Relaxed crystal structures

W3MoTe2Se6 (R3m), relaxed in r2SCAN+rVV10:
{"group": "R3m", "cell": {"a": 6.73, "c": 20.291}, "sites": [["Mo", "3a", 0, 0, 0], ["W", "9b", 0.4947, 0.5053, 0.0007], ["Te", "3a", 0, 0, 0.7575], ["Te", "3a", 0, 0, 0.5772], ["Se", "9b", 0.1654, 0.8346, 0.0819], ["Se", "9b", 0.1668, 0.8332, 0.919]]}

TlTaW2Se6 (P-62m), relaxed in r2SCAN+rVV10:
{"group": "P-62m", "cell": {"a": 5.827, "c": 8.412}, "sites": [["Ta", "1a", 0, 0, 0], ["W", "2c", "1/3", "2/3", 0], ["Tl", "1b", 0, 0, 0.5], ["Se", "6i", 0.341, 0, 0.1969]]}

CsNbW2Se6 (P-62m), relaxed in r2SCAN+rVV10:
{"group": "P-62m", "cell": {"a": 5.839, "c": 9.22}, "sites": [["Nb", "1a", 0, 0, 0], ["W", "2c", "1/3", "2/3", 0], ["Cs", "1b", 0, 0, 0.5], ["Se", "6i", 0.3422, 0, 0.1795]]}

Hg2W3MoSe8 (P-3m1), relaxed in r2SCAN+rVV10:
{"group": "P-3m1", "cell": {"a": 6.605, "c": 16.136}, "sites": [["Hg", "1a", 0, 0, 0], ["Hg", "3e", 0.5, 0, 0], ["Se", "6i", 0.1666, 0.8334, 0.193], ["Se", "2d", "1/3", "2/3", 0.8067], ["W", "6i", 0.166, 0.834, 0.7038], ["Mo", "2d", "1/3", "2/3", 0.2961], ["Se", "6i", 0.1666, 0.8334, 0.3994], ["Se", "2d", "1/3", "2/3", 0.6009]]}

Hg3W4Mo2Se12 (C2/m), relaxed in r2SCAN+rVV10:
{"group": "C2/m", "cell": {"a": 5.723, "b": 9.909, "c": 16.119, "beta": 90.15}, "sites": [["Hg", "2a", 0, 0, 0], ["Hg", "4g", 0, 0.3332, 0], ["Se", "4i", 0.3305, 0, 0.193], ["Se", "8j", 0.3312, 0.3331, 0.193], ["Mo", "4i", 0.665, 0, 0.2961], ["W", "8j", 0.665, 0.3333, 0.2961], ["Se", "4i", 0.3321, 0, 0.3993], ["Se", "8j", 0.3327, 0.3331, 0.3993]]}

Hg2W3MoSe6S2 (P-3m1), relaxed in r2SCAN+rVV10:
{"group": "P-3m1", "cell": {"a": 6.536, "c": 16.01}, "sites": [["Hg", "1a", 0, 0, 0], ["Hg", "3e", 0.5, 0, 0], ["Se", "6i", 0.1663, 0.8337, 0.1922], ["S", "2d", "1/3", "2/3", 0.7994], ["W", "6i", 0.1694, 0.8306, 0.7033], ["Mo", "2d", "1/3", "2/3", 0.2966], ["Se", "6i", 0.1666, 0.8334, 0.4011], ["S", "2d", "1/3", "2/3", 0.607]]}

HgWMoSe4 (P21/m), relaxed in r2SCAN+rVV10:
{"group": "P2_1/m", "cell": {"a": 5.722, "b": 3.304, "c": 16.11, "beta": 89.97}, "sites": [["Hg", "2e", 0.2501, 0.25, 0.0013], ["Se", "2e", 0.5838, 0.25, 0.1931], ["Se", "2e", 0.9159, 0.25, 0.8072], ["Mo", "2e", 0.9183, 0.25, 0.2961], ["W", "2e", 0.5841, 0.25, 0.7039], ["Se", "2e", 0.5834, 0.25, 0.3992], ["Se", "2e", 0.9161, 0.25, 0.6005]]}

Hg2W3MoSe6S2 (R-3m), relaxed in r2SCAN+rVV10:
{"group": "R-3m", "cell": {"a": 6.536, "c": 48.139}, "sites": [["Hg", "3a", 0, 0, 0], ["Hg", "9e", 0.5, 0, 0], ["Mo", "6c", 0, 0, 0.099], ["W", "18h", 0.5027, 0.4973, 0.0991], ["Se", "18h", 0.167, 0.833, 0.0643], ["Se", "18h", 0.1667, 0.8333, 0.1337], ["S", "6c", 0, 0, 0.7337], ["S", "6c", 0, 0, 0.7977]]}

Hg2W3MoSe6S2 (P-3m1), relaxed in r2SCAN+rVV10:
{"group": "P-3m1", "cell": {"a": 6.539, "c": 31.808}, "sites": [["Hg", "6i", 0.1671, 0.8329, 0.0445], ["Hg", "2d", "1/3", "2/3", 0.9569], ["Se", "6i", 0.1664, 0.8336, 0.86], ["Se", "6i", 0.1666, 0.8334, 0.7548], ["S", "2d", "1/3", "2/3", 0.1443], ["S", "2d", "1/3", "2/3", 0.2411], ["W", "6i", 0.1694, 0.8306, 0.1927], ["Mo", "2d", "1/3", "2/3", 0.8074], ["Se", "6i", 0.1665, 0.8335, 0.3449], ["Se", "6i", 0.1665, 0.8335, 0.45], ["S", "2d", "1/3", "2/3", 0.651], ["S", "2d", "1/3", "2/3", 0.5542], ["W", "6i", 0.1693, 0.8307, 0.6026], ["Mo", "2d", "1/3", "2/3", 0.3974]]}
